Relaxed point defects in CaLa4Si3O13 (P63)

Each is one defect in a periodic cell, named by the atoms that it adds and removes. Nearby atoms may have rearranged, and its site needn't be the most stable one. Unless it was free, the lattice is the bulk crystal's, which may come from another functional.

One O vacancy (Ca4La16O51Si12, charge +2), loosely relaxed in r2SCAN:
83
Lattice="9.6526 0 0 4.8263 8.3594 0 0 0 14.2856" pbc="T T T"
La 4.832 2.787 0.001
O 2.995 0.913 0.428
O 7.372 2.134 0.427
O 4.12 5.311 0.423
O 8.824 4.11 1.709
O 11.335 5.572 1.711
O 8.799 7.027 1.715
Si 3.636 0.253 1.78
La 10.844 2.36 1.817
Si 7.624 3.022 1.776
Si 3.228 5.089 1.775
La 6.273 6.158 1.816
La 11.857 8.21 1.819
O 5.03 1.079 2.03
O 3.26 3.47 2.032
O 6.209 3.812 2.025
O 2.469 0.522 2.9
O 7.976 1.878 2.898
O 4.036 5.983 2.888
Ca 4.831 2.784 3.675
La 9.652 5.571 3.664
O 10.439 3.132 4
O 7.147 6.114 3.999
O 11.374 7.473 4.001
O 14.475 8.355 5.045
O 5.738 1.363 5.27
O 3.144 2.719 5.265
O 5.608 4.284 5.266
La 2.272 0.132 5.399
La 8.407 1.906 5.395
Si 11.32 3.377 5.372
Si 6.92 5.229 5.372
La 3.799 6.32 5.395
Si 10.721 8.112 5.374
O 8.32 4.42 5.544
O 11.316 4.994 5.544
O 9.319 7.306 5.54
O 10.498 2.595 6.546
O 6.663 6.332 6.549
O 11.803 7.781 6.551
La 4.827 2.787 7.195
Ca 9.655 5.577 7.204
O 3.019 0.856 7.591
O 7.403 2.183 7.59
O 4.062 5.32 7.589
O 0.003 0.005 8.686
Si 3.744 0.252 8.934
La 10.714 2.051 8.935
Si 7.567 3.114 8.931
O 8.87 4.081 8.868
Si 3.176 4.994 8.931
O 11.338 5.633 8.871
La 6.073 6.425 8.935
O 8.753 6.999 8.872
La 12.181 8.246 8.939
O 5.148 1.065 9.066
O 3.183 3.372 9.068
O 6.161 3.924 9.066
O 2.723 0.616 10.162
O 7.764 2.049 10.158
O 3.999 5.702 10.157
La 9.653 5.574 10.708
Ca 4.831 2.786 10.751
O 10.429 2.917 11.215
O 6.969 6.23 11.216
O 11.568 7.571 11.221
La 2.316 0.112 12.478
O 5.699 1.353 12.475
La 8.4 1.951 12.478
O 3.155 2.761 12.473
Si 11.31 3.382 12.514
O 5.639 4.255 12.475
O 8.343 4.428 12.541
O 11.294 5.009 12.544
Si 6.93 5.234 12.514
La 3.761 6.29 12.476
O 9.314 7.285 12.535
Si 10.721 8.103 12.516
O 4.823 8.353 12.601
O 10.492 2.82 13.822
O 6.868 6.22 13.827
O 11.598 7.661 13.833
Ca 9.652 5.582 14.256

One O vacancy (Ca4La16O51Si12, charge +1, atomic moments summing to 0.3 μB), loosely relaxed in r2SCAN:
83
Lattice="9.6526 0 0 4.8263 8.3594 0 0 0 14.2856" pbc="T T T"
La 4.829 2.788 0.024
Ca 9.653 5.578 0.02
O 4.087 5.316 0.447
O 2.999 0.88 0.455
O 7.394 2.16 0.45
O 8.854 4.09 1.72
O 11.338 5.618 1.718
O 8.764 7.007 1.723
Si 3.702 0.251 1.794
La 10.769 2.191 1.819
Si 7.588 3.081 1.791
Si 3.194 5.03 1.789
La 6.17 6.305 1.818
La 12.036 8.23 1.822
O 5.108 1.063 1.969
O 3.201 3.407 1.974
O 6.178 3.89 1.967
O 2.626 0.583 2.984
O 7.839 1.984 2.981
O 4.016 5.809 2.974
Ca 4.831 2.783 3.641
La 9.653 5.574 3.621
O 10.433 3.079 4.005
O 7.105 6.144 4.006
O 11.422 7.496 4.006
O 14.474 8.356 5.049
O 5.719 1.359 5.285
O 3.149 2.738 5.28
O 5.621 4.269 5.281
La 2.288 0.123 5.397
La 8.402 1.926 5.393
Si 11.314 3.373 5.364
Si 6.92 5.236 5.365
La 3.783 6.309 5.39
Si 10.728 8.11 5.366
O 8.327 4.433 5.512
O 11.3 4.993 5.512
O 9.328 7.293 5.509
O 10.497 2.625 6.567
O 6.688 6.316 6.57
O 11.779 7.767 6.571
La 4.829 2.786 7.182
Ca 9.654 5.577 7.195
O 3.025 0.856 7.594
O 7.403 2.188 7.594
O 4.058 5.315 7.591
O 0.006 0.004 8.63
Si 3.748 0.252 8.938
La 10.707 2.052 8.944
Si 7.566 3.118 8.935
O 8.863 4.09 8.868
Si 3.174 4.991 8.935
O 11.334 5.622 8.869
La 6.078 6.427 8.943
O 8.765 7.001 8.872
La 12.186 8.242 8.946
O 5.15 1.067 9.07
O 3.186 3.37 9.073
O 6.159 3.923 9.071
O 2.722 0.608 10.164
O 7.773 2.05 10.161
O 3.993 5.709 10.158
La 9.654 5.574 10.735
Ca 4.832 2.784 10.755
O 10.426 2.991 11.194
O 7.034 6.197 11.196
O 11.505 7.53 11.197
O 4.824 8.354 12.309
La 2.311 0.112 12.495
O 5.707 1.357 12.465
La 8.402 1.947 12.492
O 3.153 2.75 12.462
Si 11.31 3.374 12.518
O 5.629 4.261 12.462
Si 6.923 5.238 12.518
La 3.764 6.296 12.491
Si 10.73 8.107 12.52
O 8.335 4.433 12.609
O 11.295 4.998 12.613
O 9.326 7.288 12.611
O 10.497 2.72 13.785
O 6.775 6.267 13.788
O 11.697 7.722 13.79

One interstitial La atom (Ca4La17O52Si12, charge +3), loosely relaxed in r2SCAN:
85
Lattice="9.6526 0 0 4.8263 8.3594 0 0 0 14.2856" pbc="T T T"
La 4.825 2.815 0.043
Ca 9.515 5.611 0.162
O 4.011 5.575 0.424
O 2.895 0.832 0.456
O 7.394 2.15 0.492
Si 3.642 0.28 1.81
Si 7.525 3.127 1.811
O 3.226 3.482 1.814
O 6.137 4.001 1.835
O 8.843 4.069 1.793
Si 3.166 5.114 1.769
O 11.304 5.689 1.77
O 8.715 7.036 1.818
O 9.583 0.182 1.89
O 5.036 1.13 1.902
La 10.763 2.25 1.929
La 11.927 8.327 2.059
La 6.174 6.375 2.151
O 2.649 0.646 3.049
O 4.001 5.735 3.032
O 7.521 2.138 3.114
Ca 4.853 2.834 3.634
La 9.657 5.576 3.732
O 10.391 3.122 4.069
O 7.167 6.16 4.131
O 11.376 7.495 4.11
O 14.468 8.344 5.095
O 5.662 1.368 5.322
O 3.143 2.792 5.262
O 5.625 4.297 5.292
La 8.387 1.927 5.429
Si 11.304 3.4 5.412
La 3.746 6.318 5.417
La 2.271 0.171 5.451
Si 6.932 5.227 5.474
Si 10.678 8.131 5.467
O 8.328 4.422 5.616
O 11.262 5.014 5.587
O 9.294 7.303 5.613
O 10.515 2.602 6.596
O 6.692 6.322 6.649
O 11.764 7.797 6.636
La 4.81 2.812 7.138
Ca 9.615 5.597 7.246
O 4.006 5.316 7.539
O 2.983 0.87 7.62
O 7.42 2.2 7.598
O 9.678 0.052 8.64
Si 3.789 0.28 8.904
La 10.706 2.089 8.934
Si 7.507 3.156 8.911
O 8.816 4.108 8.92
Si 3.124 4.982 8.86
O 11.279 5.588 8.898
La 6.054 6.461 8.932
O 8.712 7.025 8.93
La 12.217 8.242 8.948
O 5.212 1.052 8.96
O 6.105 3.969 9.024
O 3.18 3.377 9.069
O 3.96 5.75 10.055
O 2.909 0.785 10.198
O 7.593 2.113 10.179
Ca 4.843 2.709 10.654
La 9.543 5.575 10.748
O 10.306 3.071 11.193
O 7.092 6.271 11.215
O 11.401 7.396 11.186
O 9.704 0.108 12.03
La 3.44 5.786 12.243
La 2.58 0.208 12.36
O 5.646 1.318 12.44
La 8.226 2.132 12.374
O 3.091 2.955 12.447
O 5.555 4.342 12.415
Si 6.825 5.359 12.549
Si 10.787 8.079 12.543
Si 11.145 3.282 12.575
O 8.2 4.506 12.747
O 11.048 4.896 12.831
O 9.389 7.287 12.799
O 10.401 2.383 13.716
O 11.941 7.816 13.69
O 6.608 6.442 13.775
La 4.692 7.938 14.067

One interstitial La atom (Ca4La17O52Si12, charge +4, atomic moments summing to 0.9 μB), loosely relaxed in r2SCAN:
85
Lattice="9.6526 0 0 4.8263 8.3594 0 0 0 14.2856" pbc="T T T"
La 4.814 2.766 0.02
Ca 9.588 5.62 0.201
O 2.862 0.831 0.458
O 7.509 2.073 0.47
O 4.047 5.711 0.487
O 3.208 3.504 1.708
Si 3.631 0.282 1.804
O 5.051 1.101 1.842
Si 7.577 3.071 1.78
O 6.165 3.907 1.766
O 8.865 4.054 1.781
Si 3.187 5.142 1.774
O 11.322 5.714 1.81
O 8.673 7.035 1.82
O 9.638 0.076 1.865
La 10.812 2.296 1.977
La 6.165 6.273 2.053
La 11.921 8.283 2.058
O 2.71 0.747 3.064
O 7.593 2.089 3.081
O 4.032 5.622 3.084
Ca 4.82 2.835 3.621
La 9.626 5.599 3.767
O 10.394 3.156 4.072
O 7.135 6.155 4.106
O 11.356 7.479 4.109
O 9.613 0.014 5.063
O 5.662 1.371 5.295
O 3.129 2.8 5.269
O 5.626 4.274 5.294
La 2.256 0.16 5.42
La 8.364 1.948 5.417
Si 11.295 3.413 5.432
La 3.753 6.326 5.424
Si 6.907 5.244 5.466
Si 10.673 8.133 5.466
O 8.313 4.455 5.637
O 11.26 5.023 5.62
O 9.284 7.313 5.628
O 10.49 2.6 6.594
O 6.619 6.351 6.624
O 11.76 7.807 6.635
La 4.796 2.804 7.108
Ca 9.624 5.603 7.267
O 2.909 0.824 7.619
O 7.464 2.159 7.618
O 4.009 5.411 7.599
O 9.633 0.037 8.892
Si 3.754 0.279 8.894
O 5.168 1.073 8.927
La 10.692 2.096 8.923
Si 7.498 3.159 8.894
O 6.098 3.977 8.936
O 8.814 4.101 8.942
Si 3.131 4.969 8.891
O 11.297 5.604 8.944
La 6.047 6.436 8.943
O 8.722 7.027 8.948
La 12.145 8.252 8.946
O 3.148 3.349 8.967
O 2.892 0.793 10.198
O 7.488 2.154 10.199
O 4 5.541 10.165
Ca 4.811 2.77 10.606
La 9.588 5.579 10.751
O 10.268 3.081 11.196
O 7.119 6.266 11.208
O 11.427 7.377 11.193
O 14.432 8.319 11.904
La 3.479 5.813 12.331
La 2.721 0.188 12.358
O 5.635 1.303 12.418
La 8.104 2.319 12.356
O 3.078 2.856 12.429
O 5.624 4.305 12.455
Si 10.841 8.079 12.546
Si 11.147 3.237 12.564
Si 6.821 5.414 12.57
O 8.213 4.602 12.838
O 9.452 7.272 12.835
O 11.093 4.837 12.886
O 10.374 2.289 13.665
O 6.503 6.551 13.719
O 12.001 7.835 13.685
La 14.393 8.277 14.021

One interstitial La atom (Ca4La17O52Si12, charge +2, atomic moments summing to 0.7 μB), loosely relaxed in r2SCAN:
85
Lattice="9.6526 0 0 4.8263 8.3594 0 0 0 14.2856" pbc="T T T"
La 4.838 2.82 0.013
Ca 9.527 5.615 0.141
O 4.04 5.605 0.437
O 2.796 0.78 0.515
O 7.454 2.133 0.503
Si 3.661 0.282 1.816
O 5.075 1.1 1.79
Si 7.533 3.117 1.816
O 3.259 3.49 1.796
O 6.132 3.97 1.814
O 8.828 4.09 1.807
Si 3.178 5.123 1.757
O 11.297 5.651 1.758
O 8.698 7.03 1.841
La 10.797 2.279 1.947
O 9.64 0.273 2.019
La 12.009 8.309 2.014
La 6.173 6.328 2.086
O 3.984 5.748 3.036
O 2.817 0.764 3.124
O 7.486 2.156 3.135
Ca 4.835 2.767 3.619
La 9.649 5.59 3.725
O 10.394 3.127 4.09
O 7.136 6.178 4.13
O 11.378 7.502 4.107
O 14.46 8.356 5.169
O 5.646 1.359 5.331
O 3.141 2.816 5.294
O 5.622 4.279 5.274
La 2.27 0.169 5.438
La 8.381 1.933 5.42
Si 11.302 3.421 5.432
La 3.757 6.319 5.413
Si 6.919 5.223 5.458
Si 10.673 8.122 5.463
O 8.324 4.428 5.59
O 11.259 5.036 5.587
O 9.289 7.291 5.603
O 10.5 2.644 6.62
O 11.748 7.792 6.642
O 6.684 6.3 6.654
La 4.804 2.81 7.15
Ca 9.601 5.587 7.239
O 3.999 5.29 7.536
O 3.01 0.876 7.59
O 7.378 2.223 7.58
O 9.651 0.037 8.618
Si 3.764 0.274 8.905
La 10.68 2.074 8.947
Si 7.499 3.157 8.908
O 8.802 4.116 8.91
Si 3.107 4.971 8.856
O 11.266 5.583 8.876
La 6.047 6.468 8.946
O 8.718 7.02 8.911
O 5.176 1.063 9.023
La 12.194 8.241 8.957
O 3.159 3.366 9.076
O 6.097 3.965 9.059
O 3.936 5.749 10.045
O 2.794 0.72 10.149
O 7.643 2.087 10.143
Ca 4.806 2.744 10.682
La 9.56 5.569 10.76
O 10.326 3.075 11.19
O 7.103 6.24 11.204
O 11.354 7.402 11.165
O 9.601 0.018 11.965
La 3.496 5.96 12.261
La 2.486 0.181 12.376
O 5.662 1.341 12.419
La 8.258 2.048 12.376
O 3.105 2.878 12.448
O 5.553 4.343 12.41
Si 6.842 5.331 12.545
Si 10.77 8.098 12.536
Si 11.185 3.291 12.564
O 8.216 4.476 12.735
O 11.112 4.905 12.823
O 9.377 7.307 12.81
O 11.95 7.838 13.649
O 10.42 2.382 13.693
O 6.634 6.41 13.77
La 4.774 8.04 14.188

One interstitial Si atom (Ca4La16O52Si13, charge +3, atomic moments summing to 0.7 μB), loosely relaxed in r2SCAN:
85
Lattice="9.6526 0 0 4.8263 8.3594 0 0 0 14.2856" pbc="T T T"
La 4.799 2.809 0.083
Ca 9.613 5.69 0.084
O 7.731 2.101 0.425
O 4.082 5.321 0.41
O 3.068 0.901 0.506
O 9.6 0.349 1.12
Si 3.779 0.279 1.845
Si 7.688 3.099 1.778
O 6.282 3.923 1.78
O 8.984 4.064 1.755
Si 3.223 5.083 1.786
O 11.341 5.575 1.751
O 8.828 7.04 1.806
La 6.158 6.443 1.854
La 12.06 8.187 1.938
O 5.184 1.105 1.958
O 3.33 3.473 2.047
La 10.919 2.281 2.054
O 4.017 5.977 2.905
O 7.738 2.048 3.024
O 2.73 0.63 3.053
Ca 4.944 2.777 3.652
La 9.652 5.57 3.694
O 7.105 6.154 4.02
O 11.393 7.455 4.048
O 10.424 3.101 4.124
O 4.841 8.334 4.992
O 5.691 1.348 5.283
O 3.15 2.729 5.323
O 5.593 4.299 5.269
La 8.409 1.917 5.367
Si 6.92 5.227 5.37
La 3.805 6.305 5.402
Si 10.719 8.11 5.396
La 2.294 0.108 5.452
Si 11.324 3.376 5.48
O 8.325 4.422 5.499
O 11.314 4.994 5.625
O 9.332 7.291 5.59
O 11.838 7.814 6.549
O 10.487 2.582 6.638
O 6.726 6.282 6.605
La 4.802 2.758 7.168
Ca 9.588 5.593 7.21
O 7.294 2.334 7.431
O 2.977 0.787 7.67
O 4.096 5.333 7.661
O 4.846 8.217 8.745
Si 7.554 3.134 8.814
O 8.783 4.186 8.871
Si 3.133 4.946 8.925
O 11.341 5.685 8.854
La 12.18 8.169 8.868
Si 3.759 0.262 9.005
La 10.645 1.956 8.965
O 3.054 3.328 8.957
La 6.074 6.311 8.963
O 8.724 7.003 9.025
O 5.183 1.053 9.061
O 6.147 3.81 9.263
O 8.021 1.923 9.83
O 2.843 0.767 10.276
O 3.911 5.439 10.285
Ca 4.522 2.795 10.718
La 9.76 5.594 10.718
O 10.315 3.001 11.228
O 6.689 6.374 11.344
O 11.597 7.539 11.258
La 7.828 2.418 12.037
O 5.632 1.351 12.438
La 2.461 0.13 12.544
O 5.782 4.143 12.548
O 8.346 4.629 12.502
La 3.688 6.233 12.515
Si 10.75 8.108 12.548
O 3.029 2.713 12.573
Si 11.167 3.286 12.579
Si 6.881 5.351 12.588
O 9.35 7.276 12.552
O 11.197 4.887 12.815
O 4.857 8.355 12.79
O 10.339 2.407 13.789
O 6.897 6.278 13.918
O 11.627 7.693 13.862
Si 9.241 1.066 13.97

O in place of one Si atom (Ca4La16O53Si11, charge -6), relaxed in r2SCAN:
84
Lattice="9.6526 0 0 4.8263 8.3594 0 0 0 14.2856" pbc="T T T"
La 4.847 2.741 0.05
Ca 9.726 5.629 0.139
O 3.185 0.849 0.317
O 3.966 5.244 0.427
O 7.356 2.137 0.47
O 4.823 8.202 1.208
O 6.121 3.928 1.547
O 8.896 4.049 1.544
O 11.35 5.648 1.75
O 8.741 7.026 1.661
Si 3.732 0.272 1.76
La 10.556 1.995 1.84
Si 3.128 4.922 1.811
Si 7.581 3.129 1.945
O 3.113 3.304 1.888
La 6.093 6.393 1.878
La 12.207 8.165 1.858
O 5.129 1.066 2.039
O 8.292 1.733 2.683
O 2.555 0.602 2.82
O 4.043 5.519 3.031
O 7.316 3.664 3.564
Ca 4.956 3.148 3.682
La 9.008 5.416 3.836
O 6.908 6.496 3.935
O 10.477 3.178 4.005
O 11.668 7.546 4.102
O 9.564 0.21 4.932
O 3.141 2.495 5.131
O 5.866 1.387 5.242
La 8.371 2.232 5.236
La 2.205 0.062 5.311
Si 11.414 3.334 5.348
Si 10.805 8.116 5.338
O 9.356 7.373 5.402
La 4.125 6.346 5.495
O 5.128 4.278 5.632
O 8.717 4.457 5.806
O 11.643 4.878 5.757
O 10.627 2.512 6.549
O 11.545 7.709 6.749
O 6.179 6.905 6.787
La 4.854 2.728 7.05
Ca 9.886 5.69 7.161
O 3.084 0.877 7.658
O 7.483 2.117 7.702
O 3.891 5.931 7.977
La 10.768 2.148 8.845
Si 7.545 3.179 8.946
O 3.282 3.434 8.926
O 6.162 4.035 8.916
O 8.894 4.075 8.908
La 6.068 6.575 8.886
O 8.826 7.023 8.899
La 12.185 8.278 8.939
O 9.593 0.227 9.032
Si 3.774 0.269 8.997
Si 3.18 5.044 9.12
O 11.284 5.508 9.118
O 5.164 1.067 9.23
O 2.698 0.58 10.194
O 7.525 2.284 10.322
O 3.992 5.409 10.485
Ca 4.945 2.91 10.719
La 9.605 5.553 10.782
O 10.422 3.078 11.133
O 7.121 6.102 11.156
O 11.482 7.492 11.188
O 9.572 0.033 12.249
O 3.173 2.769 12.33
O 5.72 1.337 12.427
La 2.218 0.165 12.537
Si 11.326 3.355 12.471
O 5.724 4.203 12.49
Si 6.946 5.254 12.54
Si 10.702 8.091 12.494
La 8.333 1.974 12.611
O 9.285 7.305 12.588
O 11.278 4.961 12.705
La 3.792 6.332 12.655
O 8.365 4.484 12.753
O 10.569 2.509 13.65
O 6.618 6.381 13.664
O 11.638 7.682 13.767

O in place of one Si atom (Ca4La16O53Si11, charge -5, atomic moments summing to 0.9 μB), loosely relaxed in r2SCAN:
84
Lattice="9.6526 0 0 4.8263 8.3594 0 0 0 14.2856" pbc="T T T"
La 4.828 2.76 0.04
Ca 9.743 5.646 0.11
O 3.151 0.865 0.331
O 3.947 5.27 0.434
O 7.354 2.165 0.463
O 14.404 8.282 1.314
O 8.904 4.071 1.53
O 6.12 3.983 1.551
O 8.802 7.042 1.643
Si 3.729 0.274 1.755
La 10.565 2.011 1.843
Si 3.131 4.936 1.825
O 11.337 5.637 1.786
Si 7.564 3.182 1.857
O 3.12 3.313 1.901
La 6.08 6.444 1.863
La 12.135 8.178 1.87
O 5.1 1.109 2.049
O 2.527 0.528 2.818
O 8.163 1.843 2.758
O 4.054 5.539 3.034
O 7.346 3.672 3.56
Ca 4.919 3.108 3.677
La 9.239 5.439 3.8
O 7.049 6.328 3.873
O 10.49 3.147 3.995
O 11.616 7.504 4.084
O 9.589 0.183 4.877
O 3.14 2.45 5.128
O 5.893 1.386 5.238
La 2.22 0.013 5.324
La 8.419 2.229 5.314
Si 11.426 3.304 5.345
Si 10.813 8.118 5.346
O 9.363 7.376 5.43
La 4.088 6.322 5.51
O 5.112 4.26 5.608
O 11.635 4.861 5.712
O 8.764 4.448 5.755
O 10.632 2.498 6.55
O 11.586 7.706 6.735
O 6.173 6.869 6.758
La 4.858 2.725 7.054
Ca 9.878 5.67 7.172
O 3.078 0.862 7.65
O 7.488 2.118 7.702
O 3.891 5.912 7.971
La 10.769 2.139 8.861
Si 7.548 3.178 8.949
O 3.274 3.425 8.929
O 6.164 4.029 8.922
O 8.895 4.076 8.904
La 6.061 6.561 8.885
O 8.819 7.015 8.901
La 12.187 8.271 8.95
O 9.597 0.211 9.043
Si 3.775 0.264 8.991
Si 3.176 5.036 9.119
O 11.283 5.51 9.122
O 5.166 1.063 9.22
O 2.705 0.589 10.191
O 7.534 2.272 10.317
O 3.993 5.405 10.479
Ca 4.939 2.91 10.72
La 9.596 5.558 10.779
O 10.41 3.066 11.146
O 7.104 6.119 11.166
O 11.49 7.504 11.203
O 9.571 0.039 12.276
O 3.167 2.768 12.34
O 5.717 1.347 12.441
La 2.224 0.17 12.52
Si 11.319 3.357 12.478
O 5.708 4.215 12.499
Si 6.932 5.265 12.547
Si 10.697 8.101 12.503
La 8.339 1.983 12.586
La 3.781 6.329 12.635
O 9.279 7.314 12.582
O 11.276 4.965 12.691
O 8.354 4.498 12.753
O 10.558 2.53 13.667
O 6.605 6.395 13.675
O 11.616 7.676 13.787
